Relaxed structures: amorphous In62Sn24Zn14 oxide

A learned potential made each cell by melting and quenching, and DFT then relaxed it at 0 K.

A cell of the glass, with its volume free (In24O60Sn9Zn6), relaxed in r2SCAN+rVV10:
99
Lattice="10.8662 0 0 0 10.8662 0 0 0 10.8662" pbc="T T T"
O 9.605 1.427 0.094
O 9.018 6.886 0.096
In 3.072 10.638 0.337
O 3.895 8.672 0.399
O 7.089 9.291 0.584
In 7.87 2.549 0.719
O 0.59 5.437 0.742
O 9.8 9.587 0.8
Sn 4.742 4.671 0.873
Zn 0.331 1.917 1.033
In 9.473 5.376 1.454
O 1.484 0.458 1.615
O 3.248 3.422 1.582
O 1.335 8.14 1.564
Zn 8.491 8.35 1.621
O 3.684 5.995 2.023
In 6.191 10.514 2.031
O 4.198 0.408 2.128
O 7.091 1.492 2.331
In 1.713 4.781 2.344
Zn 0.597 9.733 2.327
O 8.574 3.721 2.385
In 3.286 8.052 2.364
O 0.672 2.842 2.682
O 5.745 4.332 2.699
In 2.681 1.826 2.801
O 8.336 6.921 2.966
O 5.198 8.876 3.081
O 10.702 5.433 3.269
O 7.781 9.682 3.271
Sn 6.456 2.749 3.702
O 2.436 9.641 3.774
O 10.604 8.804 3.888
In 9.856 3.415 4.047
In 4.397 5.3 4.057
O 2.566 4.409 4.216
In 6.813 8.011 4.195
Sn 9.832 6.855 4.391
O 5.433 1.207 4.528
O 3.4 7.183 4.493
In 4.251 10.287 4.512
In 9.175 10.128 4.746
O 9.896 1.234 4.887
O 2.648 1.618 4.942
O 7.847 2.962 5.115
O 5.32 3.692 5.322
O 5.964 6.318 5.263
In 1.46 8.65 5.325
O 9.07 5.224 5.389
O 8.598 8.055 5.526
O 0.357 3.347 5.621
O 0.495 6.817 5.74
O 5.577 8.914 5.795
Sn 0.835 1.408 5.851
In 1.604 5.008 5.957
Sn 4.476 2.042 6.19
In 7.192 4.821 6.221
Sn 4.353 7.384 6.29
O 0.458 10.281 6.29
O 7.884 10.453 6.389
O 4.054 0.136 6.556
In 8.243 1.582 6.749
O 3.524 5.523 6.662
O 2.807 8.481 6.894
Zn 9.893 5.069 7.219
In 5.904 10.232 7.432
O 6.173 1.565 7.497
In 8.665 8.309 7.569
O 9.005 3.303 7.671
O 0.873 1.585 7.873
O 3.818 3.032 7.865
O 0.755 4.684 7.903
O 8.446 6.254 7.892
O 6.372 4.518 8.131
Sn 4.476 5.004 8.325
O 4.831 7.067 8.316
Zn 0.362 10.475 8.302
O 9.288 0.735 8.526
O 7.266 9.178 8.825
Zn 2.349 2.159 8.991
In 2.941 8.556 8.969
O 9.947 9.08 8.994
O 4.682 9.765 9.067
Sn 10.067 2.532 9.189
O 1.505 7.133 9.387
In 5.482 1.892 9.473
In 7.668 5.526 9.694
In 1.411 5.104 9.798
O 1.588 9.968 9.763
O 3.518 4.821 10.03
O 3.638 1.432 10.145
Sn 8.571 10.39 10.141
O 0.914 2.944 10.173
In 5.723 8.259 10.196
O 7.054 0.892 10.408
O 8.956 4.006 10.378
In 0.179 8.104 10.659
O 6.044 3.451 10.78
O 5.986 6.191 10.79

A cell of the glass, with its volume free (In24O61Sn10Zn5), relaxed in r2SCAN+rVV10:
100
Lattice="11.0091 0 0 0 11.0091 0 0 0 11.0091" pbc="T T T"
In 2.531 8.859 0.194
O 6.13 0.747 0.449
O 3.845 2.523 0.366
O 2.901 10.914 0.399
In 8.611 7.375 0.492
In 3.277 4.652 0.581
Zn 5.424 7.991 0.557
O 1.334 3.826 0.662
O 9.757 5.667 0.657
O 7.156 8.919 0.934
Sn 10.521 10.32 0.934
O 0.132 1.253 0.996
O 8.748 2.93 1.093
In 6.696 2.582 1.257
In 4.439 0.488 1.609
O 3.819 8.116 1.605
O 9.828 8.557 1.647
O 8.834 0.089 1.84
O 6.76 4.674 1.862
In 8.895 4.672 2.412
O 0.885 9.991 2.502
O 3.536 4.999 2.587
In 9.639 1.845 2.661
O 5.191 2.197 2.723
O 1.151 6.467 2.709
O 5.784 10.251 2.749
In 7.839 9.571 2.855
In 1.482 4.363 3.213
O 2.21 2.271 3.334
In 3.064 7.115 3.275
O 10.561 3.795 3.367
O 8.916 6.525 3.409
In 5.58 4.973 3.496
In 10.966 8.011 3.498
O 3.46 0.09 3.752
Sn 1.35 0.417 3.853
O 8.212 2.91 3.907
O 4.992 6.906 4.01
O 9.462 9.332 4.165
O 10.564 1.114 4.317
Sn 4.029 2.082 4.328
O 1.962 8.284 4.637
Sn 5.146 10.195 4.583
O 6.884 9.223 4.934
O 4.684 3.89 5.031
O 2 4.952 5.261
O 6.989 5.509 5.263
O 5.429 0.971 5.425
Sn 8.917 6.213 5.368
In 9.59 2.717 5.499
O 10.605 7.259 5.598
In 5.913 7.47 5.759
O 1.435 10.821 5.756
O 2.85 2.173 6.02
O 4.364 8.993 5.972
In 8.858 9.439 6.079
O 9.907 4.749 6.356
Sn 2.345 9.17 6.384
Sn 3.293 4.011 6.554
In 0.799 5.955 6.718
O 8.008 7.562 6.662
O 8.282 0.2 6.96
O 7.903 2.99 7.046
In 6.591 1.365 7.108
O 10.798 2.05 7.057
In 6.539 4.633 7.111
In 1.802 1.133 7.54
O 10.465 9.583 7.5
O 4.988 3.396 7.589
O 5.362 6.537 7.576
O 1.692 7.797 7.735
O 2.436 5.177 7.871
O 2.947 10.35 7.895
In 9.95 0.533 8.21
Zn 9.275 4.157 8.206
O 7.762 5.362 8.622
O 5.431 0.868 8.735
In 7.238 7.442 8.689
Zn 4.641 9.992 8.675
O 10.819 6.217 8.768
O 6.493 9.383 8.82
O 2.776 2.462 8.915
Sn 10.908 8.236 8.87
In 3.571 6.558 8.951
O 0.716 0.71 9.307
Sn 4.7 2.618 9.505
O 10.427 3.594 9.598
O 9.026 8.25 9.628
O 4.109 8.36 9.883
O 4.525 4.911 9.973
O 9.172 0.283 10.179
O 6.551 3.096 10.187
Zn 6.575 4.955 10.331
In 7.284 10.458 10.421
Sn 0.309 5.165 10.51
O 2.045 6.305 10.608
O 0.578 9.102 10.568
Zn 9.811 2.146 10.689
O 6.708 6.773 10.706
In 1.859 1.72 10.776

A cell of the glass, with its volume free (In24O59Sn9Zn5), relaxed in r2SCAN+rVV10:
97
Lattice="10.6685 0 0 0 10.6685 0 0 0 10.6685" pbc="T T T"
Sn 6.573 2.097 0.197
O 0.701 8.713 0.229
O 2.158 6.516 0.503
O 10.391 3.106 0.561
O 5.399 0.573 0.783
O 3.307 9.294 0.809
O 6.4 8.682 0.939
O 4.896 3.049 1.028
In 8.725 4.328 1.037
O 7.714 6.163 1.006
O 4.803 6.442 1.002
Sn 8.227 9.69 1.018
In 0.212 6.839 1.122
Sn 1.348 10.422 1.122
O 2.501 1.407 1.218
O 9.968 0.215 1.544
In 1.459 3.342 1.799
O 7.797 2.551 1.918
Zn 4.897 4.673 2.011
Sn 4.68 8.321 2.048
O 9.377 8.141 2.062
In 4.4 1.266 2.476
O 0.406 5.351 2.644
O 3.079 4.331 2.812
O 7.608 10.485 2.881
Sn 8.975 1.359 3.032
In 7.789 6.801 2.98
O 1.423 9.881 3.145
O 0.142 2.45 3.269
O 4.562 9.957 3.267
O 8.539 4.851 3.379
O 5.856 5.29 3.519
O 3.561 7.362 3.47
O 6.105 7.924 3.703
O 2.772 1.549 3.903
In 2.08 5.935 3.855
In 10.3 8.805 3.927
O 5.439 2.424 3.971
O 9.851 0.125 4.44
Sn 10.157 4.257 4.459
Sn 1.013 0.987 4.607
In 3.599 3.284 4.609
O 8.752 2.674 4.746
In 6.899 3.766 4.685
O 8.644 7.807 4.651
In 3.1 9.293 4.725
In 6.557 9.837 4.702
Sn 5.072 6.558 4.932
O 1.117 7.578 4.879
O 1.386 4.314 5.048
O 3.639 5.239 5.561
O 1.784 10.328 5.939
O 4.779 10.432 5.888
O 6.475 5.535 6.005
O 3.928 7.801 6.031
O 9.739 5.419 6.081
O 7.442 0.464 6.166
O 0.474 1.967 6.259
In 8.113 6.759 6.42
O 4.089 2.798 6.573
O 6.767 8.421 6.561
In 9.042 1.882 6.78
O 7.049 3.009 6.823
In 0.674 6.868 6.803
In 5.59 1.362 7.115
Sn 3.118 4.349 7.397
In 4.851 8.963 7.431
In 1.647 0.849 7.733
O 9.583 7.712 7.674
O 9.665 0.025 7.776
In 7.867 9.725 7.826
O 1.576 5.452 8.021
O 1.576 8.377 8.13
O 2.141 2.816 8.369
In 6.434 4.265 8.357
O 6.044 10.362 8.527
O 9.673 2.82 8.551
O 7.244 6.24 8.602
O 3.385 0.288 8.846
O 4.439 5.043 8.754
In 10.558 9.283 8.999
O 5.431 2.348 9.08
In 0.527 4.013 9.321
Zn 8.959 6.765 9.336
O 4.651 8.087 9.314
O 0.757 0.457 9.822
In 2.614 8.017 9.871
O 8.595 8.726 9.882
In 3.484 2.149 10.014
Zn 9.733 1.553 10.063
Zn 4.805 10.08 10.067
O 7.403 3.772 10.168
O 10.09 5.626 10.286
In 6.288 6.993 10.298
O 8.004 0.677 10.445
Zn 3.515 5.333 10.505
O 2.321 3.849 10.638

A cell of the glass, with its volume free (In24O60Sn9Zn6), relaxed in r2SCAN+rVV10:
99
Lattice="10.9559 0 0 0 10.9559 0 0 0 10.9559" pbc="T T T"
O 10.487 6.324 0.116
Zn 1.237 10.138 0.141
O 8.041 0.703 0.374
O 1.948 5.028 0.473
O 3.194 10.18 0.466
O 2.883 1.96 0.681
O 2.947 7.396 0.809
O 5.838 8.103 0.773
In 6.974 9.814 0.981
In 9.721 1.81 1.235
O 7.991 6.156 1.178
O 8.274 3.393 1.26
O 0.334 0.336 1.403
In 6.606 2.015 1.573
O 5.291 5.453 1.6
O 0.462 2.951 1.73
Zn 3.397 5.457 1.672
O 0.533 8.622 1.774
In 9.809 7.232 1.929
O 5.8 0.145 2.141
O 8.491 8.996 2.114
In 1.93 1.298 2.507
Zn 5.395 7.191 2.497
In 2.376 8.363 2.703
In 7.533 4.866 2.773
In 10.275 10.14 2.882
In 0.792 4.416 3.142
O 9.181 1.027 3.181
O 6.315 3.171 3.176
O 9.831 5.504 3.168
O 2.057 6.113 3.153
O 4.315 8.349 3.507
O 2.992 10.646 3.453
O 2.463 2.982 3.593
O 6.759 6.714 3.815
O 10.039 8.373 3.988
In 5.069 10.369 3.972
O 0.678 0.253 4.29
In 8 8.273 4.315
O 4.272 4.93 4.363
O 10.834 3.529 4.818
O 5.013 1.438 4.913
O 1.751 8.433 4.95
In 10.216 1.575 5.012
O 7.704 4.415 4.97
O 6.986 9.956 4.972
In 6.826 2.497 5.094
Sn 3.693 3.118 5.166
In 2.697 6.331 5.155
In 9.615 5.115 5.358
In 5.867 5.626 5.439
Sn 2.239 10.38 5.367
O 8.833 6.993 5.856
O 0.619 6.075 5.986
In 10.764 8.076 5.954
O 4.207 9.975 6.044
O 8.395 1.585 6.089
O 2.744 1.454 6.175
O 2.616 4.398 6.339
O 9.787 10.002 6.36
O 5.442 3.504 6.483
O 4.163 6.855 6.518
Sn 7.922 10.594 6.734
Zn 4.605 0.818 6.91
O 0.015 1.727 7.051
O 1.519 10.237 7.228
O 6.575 6.087 7.266
In 5.119 8.558 7.322
Sn 1.037 4.692 7.484
O 6.357 0.615 7.618
O 9.99 4.338 7.579
O 7.167 8.899 7.623
In 8.273 7.092 7.911
Sn 1.771 1.209 7.997
O 10.179 7.862 8.069
Sn 9.618 2.402 8.313
In 6.321 4.27 8.29
Zn 3.808 6.132 8.408
In 10.758 9.803 8.496
O 8.859 0.378 8.614
O 3.641 0.938 8.722
O 1.657 3.148 8.698
O 1.855 6.041 8.729
O 7.721 2.827 8.857
O 4.607 7.791 9.146
O 0.651 0.513 9.537
Sn 7.052 0.971 9.503
O 4.893 4.996 9.544
O 7.762 5.682 9.471
O 1.068 8.686 9.877
O 10.189 3.02 10.194
O 5.807 10.456 10.196
Sn 4.15 0.765 10.645
O 5.681 2.118 10.615
Sn 1.388 6.839 10.553
In 1.411 3.181 10.771
In 9.074 4.798 10.817
In 6.112 6.244 10.773
Zn 4.146 8.646 10.77

A cell of the glass, with its volume free (In24O61Sn10Zn5), relaxed in r2SCAN+rVV10:
100
Lattice="10.9432 0 0 0 10.9432 0 0 0 10.9432" pbc="T T T"
O 3.948 8.476 0.071
In 8.197 10.362 0.054
O 4.294 0.297 0.28
O 2.449 2.794 0.349
O 1.345 0.226 0.612
O 1.943 5.469 0.568
O 1.26 8.048 0.613
O 9.259 0.958 1.101
O 7.359 2.937 1.131
O 10.255 3.914 1.05
O 7.559 5.828 1.115
In 5.67 4.783 1.326
Zn 3.149 6.914 1.311
O 6.73 0.195 1.515
O 9.205 8.393 1.526
In 5.253 9.549 1.463
In 1.279 3.892 1.729
In 3.06 1.143 1.75
O 4.717 2.942 2.021
In 10.846 0.305 2.224
In 9.009 5.018 2.335
O 4.809 6.396 2.429
In 0.177 7.947 2.371
O 3.439 9.98 2.446
Sn 7.714 1.613 2.654
O 0.957 2.001 2.765
O 6.472 8.675 3.004
Zn 8.293 9.095 3.134
O 2.661 4.355 3.303
O 10.727 5.984 3.283
O 2.136 7.353 3.296
O 0.777 9.763 3.397
O 8.848 0.144 3.508
O 8.838 3.22 3.506
O 3.375 1.338 3.864
Sn 5.928 6.985 3.929
Sn 4.496 2.998 3.986
O 7.831 5.984 3.962
O 6.426 2.19 4.142
Sn 2.692 9.166 4.07
O 5.446 4.757 4.44
Sn 1.669 5.698 4.418
O 4.425 8.438 4.744
O 9.324 8.698 4.701
In 1.578 1.881 4.76
Zn 10.159 3.32 4.933
In 7.436 3.906 5.063
O 1.063 3.865 5.306
In 9.486 6.71 5.327
O 10.569 1.518 5.574
In 9.119 10.71 5.558
O 3.957 3.126 6.018
O 9.197 4.612 6.015
O 3.055 5.835 6.025
O 0.649 6.504 5.973
O 6.027 6.889 5.965
O 2.095 9.118 6.02
Sn 4.91 5.173 6.408
O 2.092 0.968 6.52
O 8.138 1.534 6.508
In 5.473 8.962 6.486
O 4.902 0.048 6.861
O 6.545 4.151 6.881
O 7.425 9.754 6.937
In 1.576 4.461 7.257
O 9.086 7.102 7.308
O 10.242 10.35 7.317
In 2.362 7.415 7.368
Sn 1.269 10.306 7.435
Sn 3.752 1.612 7.487
In 9.755 2.153 7.605
In 6.735 0.691 7.76
Zn 8.973 8.866 7.931
O 4.352 8.167 8.097
O 10.818 3.842 8.169
In 9.332 5.33 8.244
O 4.576 5.332 8.367
O 2.576 3.022 8.507
O 5.355 2.075 8.578
O 1.401 8.746 8.702
O 1.878 5.902 8.776
O 2.46 0.241 8.904
In 6.357 4.246 8.931
O 8.331 3.608 9.036
O 6.983 6.41 9.369
O 10.342 1.468 9.483
Sn 5.224 7.413 9.735
O 7.433 0.893 9.76
O 9.028 8.929 9.826
In 1.366 1.745 9.912
In 3.247 4.527 10.007
O 9.826 6.189 10.141
Zn 0.754 6.579 10.323
O 5.231 3.652 10.543
In 2.293 9.595 10.508
In 9.09 2.688 10.757
Sn 8.277 7.285 10.809
In 5.768 1.685 10.899
O 4.482 6.008 10.904
O 6.586 8.596 10.902

A cell of the glass, with its volume free (In24O60Sn9Zn6), relaxed in r2SCAN+rVV10:
99
Lattice="10.8461 0 0 0 10.8461 0 0 0 10.8461" pbc="T T T"
O 8.341 3.241 0.134
O 4.712 0.049 0.174
O 7.37 0.412 0.151
Sn 2.167 6.108 0.156
Zn 2.748 10.84 0.193
O 8.273 6.269 0.289
O 5.314 3.198 0.416
O 2.369 1.85 0.55
O 5.657 5.813 0.691
O 3.359 7.563 0.882
In 10.002 7.229 1.07
O 2.732 4.469 1.214
O 0.244 3.323 1.282
Zn 4.723 9.131 1.292
In 5.951 1.479 1.396
In 9.261 10.521 1.409
O 0.993 6.578 1.859
In 6.989 6.844 1.927
In 9.177 3.281 2.035
In 4.651 4.581 2.095
In 1.803 8.712 2.073
O 3.26 10.134 2.247
Sn 1.902 2.822 2.3
O 10.629 9.111 2.332
O 7.171 2.746 2.736
O 5.674 8.249 2.736
O 8.789 7.15 2.855
O 9.742 1.386 3.009
O 3.854 2.796 3.07
O 8.119 10.106 3.094
O 5.686 0.531 3.195
O 5.954 5.651 3.389
O 1.762 1.169 3.59
O 9.09 4.464 3.713
O 3.437 5.437 3.927
In 1.415 5.973 3.86
Zn 6.397 9.66 3.944
In 3.786 0.286 4.047
O 1.3 3.829 4.059
O 2.344 7.964 4.129
In 9.414 8.726 4.08
In 7.803 1.285 4.193
In 4.456 7.265 4.189
In 7.067 4.267 4.315
Sn 0.137 1.296 4.739
In 3.248 3.436 5.035
O 10.816 7.12 4.976
O 4.723 9.36 5
Zn 9.492 5.749 5.072
O 10.648 10.188 5.179
O 7.055 10.779 5.532
O 9.402 1.996 5.658
O 6.912 2.717 5.663
O 4.036 1.482 5.828
In 1.156 8.713 5.83
O 8.311 8.337 5.874
O 7.793 5.31 5.975
O 5.102 7.063 6.203
O 1.493 2.086 6.309
O 2.651 9.967 6.414
O 4.391 4.165 6.568
O 10.168 4.974 6.929
In 8.595 3.493 6.984
Sn 4.502 8.95 6.981
Sn 8.051 10.021 6.997
In 7.142 6.878 7.118
In 5.59 2.411 7.236
O 1.73 5.771 7.234
Sn 2.818 0.844 7.474
In 0.875 3.696 7.47
In 3.879 5.848 7.648
O 0.516 8.495 7.877
O 6.545 8.929 7.894
Sn 10.823 6.574 8.113
O 6.934 0.702 8.236
O 4.416 10.517 8.225
O 9.395 10.582 8.29
O 8.886 7.036 8.369
O 3.786 7.802 8.447
O 3.931 2.198 8.502
O 9.987 2.713 8.512
O 7.127 3.309 8.496
O 6.124 6.01 8.758
O 1.439 0.571 8.923
O 1.608 3.755 9.376
Sn 0.083 9.886 9.43
In 8.407 1.657 9.522
Sn 5.981 10.332 9.566
O 3.587 5.431 9.73
Zn 7.95 7.806 9.886
O 0.423 6.467 10.093
Zn 4.923 7.066 10.052
In 3.516 3.298 10.184
In 6.956 4.647 10.215
In 0.481 2.308 10.252
O 6.201 8.574 10.587
O 10.143 0.679 10.663
O 9.457 8.902 10.655
O 1.449 9.446 10.842
